Relaxed point defects in SiGeZn2Ag2Li2O8 (P1)

Each is one defect in a periodic cell, named by the atoms that it adds and removes. Nearby atoms may have rearranged, and its site needn't be the most stable one. Unless it was free, the lattice is the bulk crystal's, which may come from another functional.

Si in place of one O atom (Ag8Ge4Li8O31Si5Zn8, charge +2), loosely relaxed in r2SCAN:
64
Lattice="6.7942 5.3114 5.2354 -6.8047 5.3234 -5.2341 -6.8178 -5.31 5.2409" pbc="T T T"
O -6.041 4.1 -3.636
Zn -7.665 3.605 -2.659
Li -4.365 3.663 -2.637
O -2.263 6.474 -0.888
O -9.312 1.166 -0.783
O -2.649 1.334 -0.829
O -7.365 3.425 -0.705
O -4.772 3.741 -0.678
O -5.938 0.556 -0.28
O -12.749 0.677 -0.243
Zn -11.035 1.754 -0.138
Li -0.907 1.796 -0.077
Zn -4.379 1.87 -0.051
Li -7.627 1.66 0.019
Si -6.166 4.245 0.009
Ag -2.63 4.295 0.046
Li -0.699 7.093 -0.01
Zn -3.601 7.383 0.123
O 0.897 4.023 1.603
O -6.068 4.108 1.62
O -5.882 -1.272 1.713
O -10.67 1.822 1.852
O -1.13 1.815 1.941
O -7.898 1.887 1.894
O -3.99 1.85 1.865
O -1.146 7.073 1.895
O -3.923 7.014 2.003
Ag 0.905 1.089 2.117
O -9.298 -0.72 2.23
Li 2.665 3.655 2.253
O -2.524 -0.685 2.371
Zn -0.758 3.657 2.511
O -2.482 4.482 2.474
Zn -7.571 -1.611 2.646
Ge -9.258 1.016 2.591
Ge -2.6 1.065 2.622
Li -4.399 3.601 2.584
Li -4.217 -1.729 2.654
Ag -5.97 0.99 2.678
Zn -7.682 3.687 2.661
Ge -2.484 6.249 2.701
Ag 0.82 6.209 2.698
Si 1.159 1.739 4.329
O -2.681 1.446 4.358
O -4.665 -1.749 4.548
O 0.283 3.191 4.495
O -4.913 3.548 4.473
O -7.309 -1.695 4.593
O -7.555 3.809 4.625
O 0.245 0.548 4.964
O -5.939 0.606 4.961
Ag 3.75 4.428 5.085
Si -5.965 -1.008 5.218
Ag -2.57 -0.947 5.168
Zn -4.401 1.779 5.229
Ag -2.821 4.242 5.241
Si -6.127 4.353 5.216
Li -1.214 1.785 5.415
Si 1.289 4.347 5.401
O -4.058 1.873 7.165
O -1.196 1.896 7.243
O -2.554 -0.631 7.5
Ag 0.809 1.014 7.861
Ge -2.637 1.104 7.884

Si in place of one O atom (Ag8Ge4Li8O31Si5Zn8, charge +4), loosely relaxed in r2SCAN:
64
Lattice="6.7942 5.3114 5.2354 -6.8047 5.3234 -5.2341 -6.8178 -5.31 5.2409" pbc="T T T"
O -5.905 4.066 -3.571
Li -4.307 3.571 -2.667
Zn -7.647 3.685 -2.618
O -2.613 1.173 -1.052
O -4.705 3.56 -0.789
O -9.397 1.306 -0.705
O -7.367 3.758 -0.628
O -2.604 6.522 -0.641
O -5.866 5.977 -0.37
O -12.701 0.696 -0.172
O -5.999 0.656 -0.202
Zn -4.319 1.724 -0.172
Zn -11.163 1.863 -0.173
Li -0.824 1.743 -0.09
Li -7.624 1.841 -0.089
Si -5.936 4.357 -0.058
Ag -2.581 4.102 0.021
Li -0.83 7.045 0.188
Zn -4.346 7.053 0.209
O -6.025 -1.259 1.642
O -5.8 4.159 1.561
O 0.74 4.16 1.592
O -3.992 1.836 1.775
O -1.166 1.887 1.812
O -2.497 -0.716 1.98
O -4.029 7.162 2.105
O -1.137 7.161 2.062
O -9.308 -0.651 2.228
O -10.587 2.227 2.167
O -8.191 2.272 2.229
O -2.565 4.677 2.345
Ge -2.566 0.999 2.438
Li -4.11 3.675 2.45
Zn -0.926 3.705 2.528
Zn -7.621 -1.761 2.608
Li -4.237 -1.662 2.584
Ag -5.736 0.76 2.651
Ag 0.615 0.819 2.659
Ag 0.884 6.29 2.714
Ge -2.568 6.4 2.75
Ge -9.392 0.941 2.89
Li 1.564 3.224 2.932
Zn -6.53 3.187 2.969
O -2.635 1.182 4.224
O -4.813 3.598 4.422
O -7.255 -1.73 4.509
O -0.413 3.595 4.461
O -4.584 -1.572 4.643
O 2.152 3.593 4.674
O -7.321 3.688 4.663
Ag 4.221 4.094 4.761
O -6.046 0.68 4.859
Zn -4.35 1.763 5.043
Li -0.805 1.774 5.073
Ag -2.592 4.223 5.121
Si -6.002 -0.939 5.217
Si 0.796 4.345 5.272
Si -5.964 4.391 5.323
Ag -2.531 -0.683 5.464
O -4.041 1.807 6.976
O -1.177 1.795 6.995
Si -2.606 -1.881 7.432
Ge -2.619 1.059 7.666
Ag 0.734 0.952 7.932

Si in place of one O atom (Ag8Ge4Li8O31Si5Zn8, charge -2), loosely relaxed in r2SCAN:
64
Lattice="6.7942 5.3114 5.2354 -6.8047 5.3234 -5.2341 -6.8178 -5.31 5.2409" pbc="T T T"
O -5.951 4.064 -3.657
Zn -7.571 3.507 -2.692
Li -4.304 3.792 -2.598
O -2.474 2.003 -0.924
O -9.373 1.254 -0.8
O -2.585 6.633 -0.759
O -4.766 3.53 -0.747
O -7.358 3.591 -0.732
O -5.928 0.598 -0.379
O -12.728 0.588 -0.32
O -5.982 5.871 -0.254
Zn -4.243 1.669 -0.158
Li -0.766 1.873 -0.065
Zn -11.101 1.728 -0.001
Li -7.629 1.717 -0.023
Si -6.024 4.239 -0.023
Ag -2.591 4.25 -0.014
Zn -4.327 6.958 0.088
Li -0.781 7.008 0.066
O -5.912 -1.109 1.606
O -5.963 3.946 1.585
O 0.666 3.921 1.554
O -3.981 1.725 1.833
O -7.952 1.769 1.927
O -1.159 1.791 1.857
O -10.913 1.628 1.966
O -1.064 6.967 2.002
O -3.995 7.079 2.008
O -2.481 -0.812 2.129
O -2.629 4.561 2.313
O -9.331 -0.639 2.473
Ge -2.559 0.929 2.521
Li -4.313 3.551 2.542
Li -4.309 -1.738 2.587
Zn -7.555 -1.453 2.581
Zn -0.948 3.618 2.596
Zn -7.651 3.687 2.603
Ag 1.499 5.963 2.573
Ag 0.67 0.774 2.703
Ge -9.387 1.109 2.716
Ag -5.968 1.052 2.736
Li 1.895 3.141 2.703
Ge -2.552 6.298 2.683
O -2.542 1.159 4.278
O -7.207 -1.603 4.459
O -4.621 3.598 4.469
O -0.624 3.709 4.546
O -4.614 -1.763 4.571
O 1.87 3.306 4.585
O -7.185 3.449 4.565
O -5.825 0.618 5.032
Ag 4.197 4.435 5.074
Si -5.914 -1.012 5.223
Zn -4.201 1.754 5.155
Li -0.841 1.783 5.164
Si -5.933 4.266 5.19
Si 0.762 4.305 5.214
Ag -2.65 4.29 5.428
Ag -2.465 -1.007 5.556
O -3.798 2.321 6.944
O -1.011 2.106 7.026
Ge -2.48 1.442 7.823
Si -2.987 -0.726 7.853
Ag 0.678 0.864 7.858

Si in place of one O atom (Ag8Ge4Li8O31Si5Zn8, charge +3, atomic moments summing to 0.8 μB), loosely relaxed in r2SCAN:
64
Lattice="6.7942 5.3114 5.2354 -6.8047 5.3234 -5.2341 -6.8178 -5.31 5.2409" pbc="T T T"
O -5.891 4.111 -3.546
Li -4.293 3.599 -2.646
Zn -7.638 3.677 -2.619
O -4.708 3.547 -0.774
O -9.388 1.307 -0.714
O -2.611 6.489 -0.655
O -7.372 3.743 -0.632
O -5.871 5.96 -0.353
O -12.689 0.688 -0.19
O -5.996 0.656 -0.238
Zn -4.284 1.688 -0.228
Li -0.841 1.723 -0.124
Li -7.632 1.838 -0.069
Zn -11.134 1.856 -0.099
Si -5.947 4.339 -0.054
Ag -2.591 4.087 0.03
Li -0.842 7.044 0.179
Zn -4.338 7.058 0.196
O -5.813 4.137 1.568
O 0.739 4.16 1.601
O -6.044 -1.195 1.659
O -3.971 1.825 1.736
O -1.164 1.881 1.8
O -2.495 -0.727 2.008
O -10.592 2.156 2.096
O -4.036 7.148 2.099
O -1.135 7.148 2.06
O -8.184 2.184 2.163
O -9.335 -0.692 2.26
O -2.568 4.669 2.339
Ge -2.561 0.99 2.439
Li -4.124 3.658 2.462
Zn -0.923 3.698 2.541
Zn -7.625 -1.741 2.63
Li -4.254 -1.67 2.597
Ag -5.725 0.815 2.654
Ag 0.623 0.855 2.679
Ag 0.937 6.323 2.678
Ge -2.573 6.393 2.747
Ge -9.398 0.915 2.872
Li 1.63 3.255 2.912
Zn -6.615 3.221 2.968
O 4.187 6.487 4.072
O -2.634 1.185 4.219
O -4.76 3.618 4.436
O -7.264 -1.732 4.531
O -0.475 3.625 4.484
O -4.593 -1.596 4.642
O -7.263 3.63 4.712
O 2.079 3.552 4.694
Ag 4.211 4.164 4.786
O -6.04 0.666 4.865
Zn -4.353 1.765 5.037
Li -0.805 1.785 5.074
Si -5.995 -0.952 5.222
Ag -2.609 4.228 5.16
Si 0.764 4.35 5.277
Si -5.928 4.384 5.333
Ag -2.523 -0.653 5.562
O -4.037 1.935 6.951
O -1.15 1.876 6.971
Si -2.6 -1.908 7.542
Ge -2.615 1.05 7.528
Ag 0.699 0.958 7.928

Si in place of one O atom (Ag8Ge4Li8O31Si5Zn8, charge +1, atomic moments summing to 0.7 μB), loosely relaxed in r2SCAN:
64
Lattice="6.7942 5.3114 5.2354 -6.8047 5.3234 -5.2341 -6.8178 -5.31 5.2409" pbc="T T T"
O -6.033 4.018 -3.684
Zn -7.654 3.619 -2.653
Li -4.366 3.682 -2.629
O -2.275 6.49 -0.868
O -9.309 1.155 -0.756
O -2.659 1.366 -0.843
O -7.369 3.429 -0.691
O -4.785 3.738 -0.672
O -5.975 0.557 -0.261
O -12.744 0.658 -0.271
Zn -11.045 1.758 -0.108
Li -0.9 1.811 -0.099
Zn -4.4 1.855 -0.057
Li -7.632 1.66 0.048
Si -6.172 4.253 0.03
Li -0.712 7.095 0.013
Ag -2.638 4.303 0.066
Zn -3.693 7.338 0.13
O -6.054 4.07 1.637
O 0.898 4.063 1.604
O -5.877 -1.297 1.7
O -10.605 1.901 1.822
O -1.204 1.859 1.829
O -4.028 1.837 1.86
O -7.863 1.867 1.927
O -1.114 7.072 1.931
Ag 0.886 0.956 2.139
O -3.885 7.023 2.05
O -9.309 -0.696 2.245
Li 2.65 3.67 2.283
O -2.518 -0.679 2.376
O -2.437 4.479 2.486
Zn -7.576 -1.577 2.638
Ge -9.271 1.049 2.607
Ge -2.599 1.08 2.582
Li -4.377 3.597 2.571
Zn -0.71 3.594 2.57
Zn -7.692 3.684 2.644
Li -4.208 -1.734 2.652
Ag -5.961 0.943 2.684
Ge -2.453 6.242 2.728
Ag 0.869 6.214 2.717
O -2.669 1.465 4.325
Si 1.132 1.696 4.294
O -4.902 3.543 4.438
O -4.672 -1.741 4.543
O 0.26 3.204 4.482
O -7.308 -1.672 4.582
O -7.558 3.804 4.603
O -5.938 0.62 4.965
O 0.219 0.542 5.068
Ag 3.741 4.406 5.07
Si -5.966 -0.997 5.222
Ag -2.582 -0.937 5.156
Zn -4.388 1.782 5.204
Si -6.123 4.336 5.182
Ag -2.825 4.242 5.257
Li -1.21 1.797 5.411
Si 1.282 4.338 5.381
O -4.039 1.897 7.139
O -1.194 1.923 7.243
O -2.551 -0.611 7.489
Ag 0.823 1.027 7.819
Ge -2.63 1.123 7.879

Si in place of one O atom (Ag8Ge4Li8O31Si5Zn8, charge -1, atomic moments summing to 0.6 μB), loosely relaxed in r2SCAN:
64
Lattice="6.7942 5.3114 5.2354 -6.8047 5.3234 -5.2341 -6.8178 -5.31 5.2409" pbc="T T T"
O -5.982 4.097 -3.689
Zn -7.592 3.573 -2.693
Li -4.337 3.77 -2.64
O -2.49 1.954 -0.909
O -9.369 1.28 -0.822
O -4.746 3.554 -0.782
O -2.579 6.614 -0.793
O -7.344 3.581 -0.736
O -12.735 0.612 -0.368
O -5.881 0.587 -0.365
O -5.994 5.885 -0.256
Zn -4.252 1.714 -0.114
Li -0.768 1.853 -0.061
Si -6.007 4.251 -0.051
Zn -11.106 1.722 -0.029
Li -7.61 1.685 -0.045
Ag -2.589 4.244 -0.01
Li -0.796 7.025 0.029
Zn -4.32 6.949 0.06
O -5.929 -1.153 1.616
O -5.904 3.944 1.555
O 0.766 4.019 1.625
O -10.882 1.622 1.935
O -7.917 1.646 1.902
O -3.968 1.754 1.854
O -1.144 1.818 1.87
O -1.106 7.032 1.963
O -4.018 7.075 1.99
O -2.507 -0.78 2.148
O -2.584 4.572 2.308
O -9.352 -0.716 2.465
Ge -2.545 0.961 2.544
Zn -7.508 3.501 2.541
Li -4.267 3.575 2.545
Li -4.291 -1.734 2.602
Zn -7.551 -1.517 2.634
Zn -0.886 3.639 2.611
Ag 1.096 6.262 2.577
Ag 0.694 0.804 2.703
Ge -9.383 1.035 2.691
Ag -5.899 0.982 2.742
Li 1.973 3.14 2.708
Ge -2.569 6.311 2.664
O -2.543 1.158 4.306
O -7.177 -1.626 4.529
O -7.191 3.477 4.513
O -4.62 3.619 4.469
O -4.568 -1.724 4.611
O 1.876 3.313 4.571
O -0.63 3.734 4.563
O -5.833 0.64 5.037
Zn -4.207 1.778 5.13
Ag 4.168 4.412 5.133
Li -0.858 1.793 5.165
Si -5.944 4.297 5.16
Si 0.768 4.297 5.225
Si -5.883 -0.987 5.263
Ag -2.662 4.313 5.404
Ag -2.455 -1.043 5.593
O -1.118 2.079 7.025
O -3.967 2.182 7.012
Ag 0.625 0.881 7.803
Ge -2.569 1.414 7.842
Si -2.807 -0.821 7.946

Si in place of one Li atom (Ag8Ge4Li7O32Si5Zn8, charge +3), loosely relaxed in r2SCAN:
64
Lattice="6.7942 5.3114 5.2354 -6.8047 5.3234 -5.2341 -6.8178 -5.31 5.2409" pbc="T T T"
O -5.902 3.952 -3.573
Li -4.248 3.584 -2.553
Zn -7.535 3.763 -2.544
O -9.391 1.465 -0.933
O -2.574 1.297 -0.816
O -2.326 6.767 -0.824
O -4.666 3.53 -0.655
O -7.276 3.631 -0.636
O -5.957 0.627 -0.296
O -5.866 5.922 -0.313
O -12.779 0.526 -0.249
Zn -4.318 1.7 0.017
Li -0.832 1.694 -0.001
Li -7.601 1.788 -0.022
Zn -11.176 1.856 -0.045
Ag -2.613 4.096 0.04
Si -5.929 4.315 0.018
Zn -4.371 7.12 -0.018
Si -0.91 7.097 -0.017
O -5.978 -1.233 1.616
O -5.933 4.096 1.647
O 0.742 4.201 1.638
O -1.245 7.173 1.605
O -10.758 1.834 1.926
O -7.883 1.828 1.915
O -1.109 1.83 1.902
O -4.025 7.181 1.881
O -3.931 1.791 1.956
O -2.459 -0.757 2.294
O -2.524 4.644 2.324
O -9.333 -0.688 2.428
Zn -7.615 3.69 2.458
Zn -7.601 -1.713 2.593
Li -4.325 -1.65 2.631
Ag -5.869 0.95 2.63
Ge -2.495 1 2.616
Ag 0.84 0.962 2.643
Ge -9.312 1.063 2.574
Li -4.275 3.607 2.592
Li 2.452 3.647 2.579
Ge -2.64 6.375 2.581
Zn -0.828 3.623 2.659
Ag 0.826 6.351 2.721
O -2.43 1.177 4.38
O 2.07 3.563 4.509
O -7.372 -1.787 4.558
O -4.791 -1.546 4.598
O -4.616 3.586 4.551
O -0.55 3.627 4.592
O -7.219 3.288 4.699
O -6.525 0.698 4.964
Li -0.751 1.728 5.232
Si 0.793 4.317 5.23
Ag -2.617 -1.065 5.299
Si -6.168 -0.963 5.266
Zn -3.819 2.027 5.308
Si -5.899 4.239 5.307
Ag 4.057 4.423 5.272
Ag -2.528 4.524 5.281
O -1.168 1.788 7.141
O -3.98 1.758 7.175
O -2.525 -0.766 7.696
Ge -2.548 1.003 7.917
Ag 0.816 0.976 7.945

Si in place of one Ag atom (Ag7Ge4Li8O32Si5Zn8, charge +3), loosely relaxed in r2SCAN:
64
Lattice="6.7942 5.3114 5.2354 -6.8047 5.3234 -5.2341 -6.8178 -5.31 5.2409" pbc="T T T"
O -5.993 4.052 -3.659
Zn -7.681 3.636 -2.84
Li -4.438 3.612 -2.584
O -9.348 1.178 -0.886
O -2.611 1.265 -0.938
O -5.208 3.444 -0.797
O -2.592 6.595 -0.767
O -7.893 3.997 -0.429
O -5.931 0.618 -0.267
O -12.69 0.658 -0.264
Ag -2.606 4.206 -0.111
Zn -10.983 1.551 0.031
Li -7.676 1.58 0.021
Zn -4.358 1.796 -0.039
Li -0.702 1.774 0.003
Si -6.229 4.383 0.041
Zn -4.357 7.02 0.008
Li -0.809 7.021 0.007
O -5.907 -1.278 1.58
O -6.074 4.081 1.623
O 0.935 4.064 1.647
O -8.032 1.795 1.928
O -4.02 7.052 1.94
O -1.158 7.109 1.91
O -10.803 1.713 1.956
O -4.006 1.799 1.952
O -1.172 1.799 1.996
O -2.505 4.543 2.153
O -2.575 -0.776 2.268
Li -4.266 -1.769 2.447
Li -4.319 3.638 2.549
O -9.311 -0.801 2.574
Ag -6.038 0.89 2.627
Ge -2.596 0.958 2.57
Zn -7.596 3.538 2.645
Li 2.424 3.46 2.628
Zn -0.769 3.665 2.567
Ge -2.571 6.272 2.579
Zn -7.48 -1.626 2.674
Ag 0.816 0.883 2.677
Ge -9.389 0.979 2.73
Ag 0.8 6.269 2.704
O -6.704 -1.888 4.461
O -2.646 0.844 4.497
O 2.123 3.535 4.52
O -4.649 3.639 4.521
O -0.504 3.649 4.525
O -7.301 3.658 4.538
O -4.01 -1.427 4.937
O -5.833 0.612 4.925
O 0.759 0.647 4.966
Ag 4.194 4.218 5.052
Si -2.557 -0.662 5.244
Zn -4.385 1.872 5.22
Li -0.739 1.877 5.229
Si 0.843 4.308 5.205
Si -5.965 4.35 5.208
Si -5.683 -0.966 5.305
Ag -2.548 4.261 5.403
O -2.473 -0.506 6.907
O -4.055 1.879 7.123
O -1.161 1.943 7.097
Ge -2.586 1.185 7.768
Ag 0.751 0.97 7.924

Si in place of one Zn atom (Ag8Ge4Li8O32Si5Zn7, charge +2), loosely relaxed in r2SCAN:
64
Lattice="6.7942 5.3114 5.2354 -6.8047 5.3234 -5.2341 -6.8178 -5.31 5.2409" pbc="T T T"
O -5.954 4.072 -3.633
Li -4.316 3.555 -2.647
Zn -7.6 3.706 -2.635
O -9.425 1.41 -0.962
O -2.536 1.287 -0.862
O -2.855 6.664 -0.818
O -4.642 3.491 -0.681
O -7.229 3.859 -0.696
O -5.79 0.441 -0.339
O -12.732 0.619 -0.305
O -5.479 5.99 -0.284
Zn -11.136 1.762 -0.052
Zn -4.267 1.653 -0.017
Li -0.811 1.739 -0.003
Li -7.673 1.828 -0.017
Ag -2.559 4.075 0.019
Si -5.841 4.34 0.002
Si -4.233 7.039 -0.008
Li -0.748 7.1 -0.02
O 0.834 4.043 1.623
O -5.939 4.162 1.615
O -3.953 7.063 1.615
O -5.994 -1.322 1.661
O -10.857 1.801 1.901
O -4.042 1.784 1.923
O -1.219 1.818 1.919
O -1.168 7.207 1.854
O -8.014 1.83 1.965
O -2.573 -0.744 2.323
O -2.537 4.608 2.31
O -9.371 -0.71 2.408
Ag 0.735 0.962 2.547
Li 2.508 3.6 2.515
Zn -7.654 -1.7 2.644
Li -4.313 -1.666 2.634
Ge -9.449 1.036 2.613
Ge -2.623 1.012 2.644
Li -4.303 3.594 2.626
Zn -0.813 3.631 2.594
Zn -7.589 3.673 2.584
Ge -2.532 6.351 2.552
Ag -6.017 0.933 2.665
Ag 0.749 6.273 2.66
O -2.639 1.261 4.395
O -4.687 -1.728 4.547
O -7.253 3.588 4.522
O -7.294 -1.715 4.57
O -4.634 3.582 4.57
O -0.497 3.56 4.553
O 2.099 3.213 4.729
O -5.979 0.619 4.966
Si -5.982 -1.001 5.245
Zn -4.35 1.73 5.227
Li -1.031 1.82 5.225
Si -5.949 4.305 5.22
Ag -2.603 -1.023 5.275
Si 0.812 4.186 5.286
Ag -2.587 4.356 5.252
Ag 4.361 4.412 5.266
O -1.199 1.813 7.116
O -4.038 1.756 7.169
O -2.552 -0.759 7.626
Ge -2.597 1.007 7.858
Ag 0.756 0.995 7.943

Ge in place of one O atom (Ag8Ge5Li8O31Si4Zn8, charge +2), loosely relaxed in r2SCAN:
64
Lattice="6.7942 5.3114 5.2354 -6.8047 5.3234 -5.2341 -6.8178 -5.31 5.2409" pbc="T T T"
O -5.945 4.18 -3.578
Zn -7.591 3.657 -2.653
Li -4.353 3.686 -2.628
O -2.652 1.278 -0.962
O -9.384 1.332 -0.753
O -2.54 6.651 -0.774
O -4.704 3.576 -0.741
O -7.308 3.685 -0.633
O -5.945 0.593 -0.273
O -5.894 5.972 -0.317
O -12.698 0.709 -0.225
Zn -4.348 1.746 -0.095
Li -0.866 1.782 -0.102
Li -7.595 1.696 0.024
Zn -11.11 1.81 0.002
Ag -2.611 4.233 0.01
Si -5.931 4.353 -0.006
Zn -4.269 7.025 0.1
Li -0.808 7.064 0.116
O -6.071 -1.305 1.64
O -5.815 4.131 1.607
O 0.719 4.076 1.594
O -3.957 1.869 1.824
O -1.133 1.85 1.831
O -7.71 1.462 1.989
O -10.408 2.331 2.002
O -4.056 7.102 2.031
O -1.18 7.157 1.998
O -2.512 -0.714 2.176
O -9.509 -0.655 2.354
O -2.566 4.644 2.351
Ge -2.552 1.039 2.507
Zn -7.759 -1.711 2.57
Li -4.364 -1.741 2.557
Li -4.195 3.672 2.587
Zn -0.92 3.664 2.586
Ag -5.656 0.753 2.718
Ag 0.744 0.922 2.685
Ge -9.249 1.046 2.733
Zn -7.001 3.164 2.738
Ag 0.833 6.278 2.678
Ge -2.596 6.379 2.717
Li 1.816 3.339 2.84
O -2.614 1.268 4.281
O -7.308 -1.678 4.491
O -0.454 3.572 4.504
O -4.669 3.662 4.527
O -4.667 -1.663 4.612
O -7.229 3.624 4.64
O 2.148 3.557 4.663
Ag -2.581 -1.032 4.914
Ag 4.266 4.229 4.921
O -5.991 0.66 4.972
Zn -4.336 1.798 5.103
Si -6.035 -0.96 5.227
Li -0.875 1.754 5.186
Ag -2.541 4.272 5.264
Si 0.798 4.296 5.272
Si -5.922 4.395 5.281
O -4.153 2 7.04
O -1.339 1.793 7.075
Ge -2.415 -1.396 7.39
Ge -2.836 1.061 7.736
Ag 0.635 0.982 7.901

Ge in place of one O atom (Ag8Ge5Li8O31Si4Zn8, charge +4), loosely relaxed in r2SCAN:
64
Lattice="6.7942 5.3114 5.2354 -6.8047 5.3234 -5.2341 -6.8178 -5.31 5.2409" pbc="T T T"
O -6.08 4.029 -3.557
Zn -7.774 3.695 -2.65
Li -4.368 3.617 -2.623
O -2.66 1.039 -0.884
O -2.587 6.553 -0.768
O -4.661 3.617 -0.661
O -9.474 1.319 -0.644
O -7.318 3.552 -0.627
O -0.753 8.955 -0.564
O -5.931 5.918 -0.276
O -5.929 0.643 -0.24
Zn -11.361 1.599 -0.135
Zn -4.276 1.799 -0.087
Li -7.547 1.686 0.002
Li -0.942 1.669 -0.019
Si -5.983 4.284 0.03
Li -0.896 7.046 0.137
Ag -2.529 4.202 0.163
Zn -4.229 6.69 0.205
Li -9.452 2.86 0.65
O -6.027 4.089 1.652
O -5.989 -1.252 1.751
O -4.142 1.865 1.84
O 1.024 3.99 1.779
O -8.081 1.896 1.9
O -1.234 1.9 1.862
O -10.781 1.959 2.037
O -2.667 -0.649 2.127
O -4.048 7.078 2.077
O -1.243 7.136 2.061
O -9.334 -0.731 2.329
Ge -2.693 1.119 2.495
O -2.546 4.58 2.538
Ag 0.628 0.853 2.687
Ge -9.357 0.98 2.728
Li -4.377 3.623 2.659
Zn -0.85 3.614 2.69
Ag 0.767 6.41 2.685
Zn -7.662 -1.768 2.777
Li -4.29 -1.71 2.751
Ag -6.038 1.032 2.804
Zn -7.514 3.574 2.763
Ge -2.61 6.333 2.824
Ge 2.519 3.603 2.853
O -2.751 1.557 4.244
O -0.214 3.507 4.551
O -4.907 3.596 4.553
O -7.196 -1.79 4.7
O -4.502 -1.772 4.76
Ag -2.076 -0.326 4.93
O -6.146 -4.718 5.056
O -5.968 0.552 5.077
Zn -4.449 1.805 5.218
Ag 3.504 4.078 5.161
Si -5.863 -1.059 5.314
Li -0.653 1.832 5.34
Ag -2.707 4.165 5.265
Si -6.186 4.287 5.305
Si 0.736 4.428 5.435
O -4.066 1.82 7.147
O -1.225 1.764 7.181
O -2.803 -0.806 7.332
Ge -2.676 0.993 7.826
Ag 0.738 0.904 7.981

Ge in place of one O atom (Ag8Ge5Li8O31Si4Zn8, charge -2), loosely relaxed in r2SCAN:
64
Lattice="6.7942 5.3114 5.2354 -6.8047 5.3234 -5.2341 -6.8178 -5.31 5.2409" pbc="T T T"
O -5.95 4.066 -3.665
Zn -7.57 3.518 -2.703
Li -4.299 3.798 -2.607
O -2.472 1.956 -0.926
O -9.367 1.257 -0.798
O -4.723 3.545 -0.751
O -7.307 3.564 -0.754
O -2.581 6.62 -0.763
O -5.906 0.601 -0.366
O -12.726 0.592 -0.327
O -5.972 5.87 -0.254
Zn -4.231 1.677 -0.152
Li -0.761 1.86 -0.076
Zn -11.097 1.735 0.009
Li -7.624 1.715 -0.015
Si -5.995 4.236 -0.031
Ag -2.576 4.247 -0.002
Li -0.79 7.012 0.047
Zn -4.314 6.961 0.091
O -5.929 -1.108 1.623
O -5.933 3.931 1.572
O 0.679 3.951 1.574
O -3.977 1.733 1.834
O -1.151 1.804 1.848
O -7.953 1.745 1.923
O -10.927 1.6 1.974
O -1.086 6.98 1.984
O -4.008 7.078 2.015
O -2.483 -0.797 2.163
O -2.625 4.562 2.327
O -9.336 -0.655 2.47
Ge -2.55 0.952 2.524
Li -4.301 3.552 2.549
Li -4.316 -1.735 2.594
Zn -7.566 -1.473 2.603
Zn -0.937 3.631 2.599
Zn -7.624 3.668 2.578
Ag 1.301 6.118 2.56
Ag 0.658 0.767 2.707
Ge -9.392 1.094 2.712
Ag -5.961 1.052 2.739
Li 1.885 3.131 2.724
Ge -2.564 6.301 2.687
O -2.53 1.215 4.273
O -7.211 -1.606 4.484
O -4.61 3.603 4.475
O -0.608 3.714 4.549
O -4.625 -1.769 4.57
O 1.892 3.319 4.615
O -7.175 3.448 4.554
O -5.825 0.62 5.031
Ag 4.219 4.424 5.099
Si -5.911 -1.01 5.236
Zn -4.199 1.759 5.163
Li -0.832 1.794 5.169
Si -5.929 4.27 5.183
Si 0.772 4.309 5.23
Ag -2.432 -0.991 5.439
Ag -2.638 4.289 5.424
O -1.043 2.107 7.024
O -3.846 2.29 6.974
Ge -3.03 -0.808 7.835
Ag 0.655 0.856 7.847
Ge -2.503 1.42 7.817

Ge in place of one O atom (Ag8Ge5Li8O31Si4Zn8, charge +3, atomic moments summing to 0.8 μB), relaxed in r2SCAN:
64
Lattice="6.7942 5.3114 5.2354 -6.8047 5.3234 -5.2341 -6.8178 -5.31 5.2409" pbc="T T T"
O -5.874 4.062 -3.562
Zn -7.595 3.663 -2.695
Li -4.276 3.571 -2.612
O -2.572 1.513 -0.812
O -2.587 6.642 -0.763
O -9.406 1.304 -0.736
O -4.662 3.619 -0.722
O -7.262 3.653 -0.685
O -5.908 5.985 -0.307
O -12.782 0.647 -0.188
O -5.956 0.65 -0.187
Zn -11.197 1.744 -0.125
Li -7.598 1.77 -0.072
Zn -4.354 1.788 -0.042
Li -0.81 1.812 0.002
Si -5.934 4.362 -0.025
Ag -2.596 4.204 0.058
Li -0.853 7.044 0.147
Zn -4.306 7.054 0.137
O -5.86 4.134 1.598
O 0.8 4.11 1.607
O -6.041 -1.242 1.672
O -4.011 1.862 1.889
O -1.129 1.895 1.882
O -10.658 2.054 1.961
O -8.132 2.097 1.992
O -4.027 7.114 2.047
O -1.149 7.139 2.023
O -9.339 -0.687 2.277
O -2.513 -0.67 2.335
O -2.546 4.642 2.374
Li -4.309 -1.708 2.504
Zn -7.644 -1.74 2.643
Ge -2.554 1.099 2.552
Li -4.163 3.685 2.559
Zn -0.867 3.714 2.59
Ag -5.784 0.771 2.708
Ag 0.684 0.826 2.686
Ag 0.852 6.278 2.73
Ge -2.574 6.377 2.727
Ge -9.39 0.975 2.775
Zn -6.722 3.18 2.947
Li 1.739 3.243 2.922
Ag 4.217 4.319 4.101
O -2.588 1.379 4.321
O -4.725 -1.711 4.537
O -4.776 3.589 4.477
O -0.416 3.614 4.515
O -7.323 -1.648 4.558
Ag -2.604 -0.974 4.701
O -7.328 3.601 4.713
O 2.178 3.59 4.725
O -5.969 0.674 4.937
Si -6.012 -0.95 5.235
Zn -4.294 1.774 5.191
Li -0.842 1.777 5.192
Ag -2.586 4.219 5.183
Si -5.975 4.341 5.317
Si 0.824 4.337 5.296
Ge -2.606 -1.81 6.908
O -4.014 1.764 7.127
O -1.205 1.788 7.108
Ag 0.741 0.97 7.941
Ge -2.598 1.089 7.934
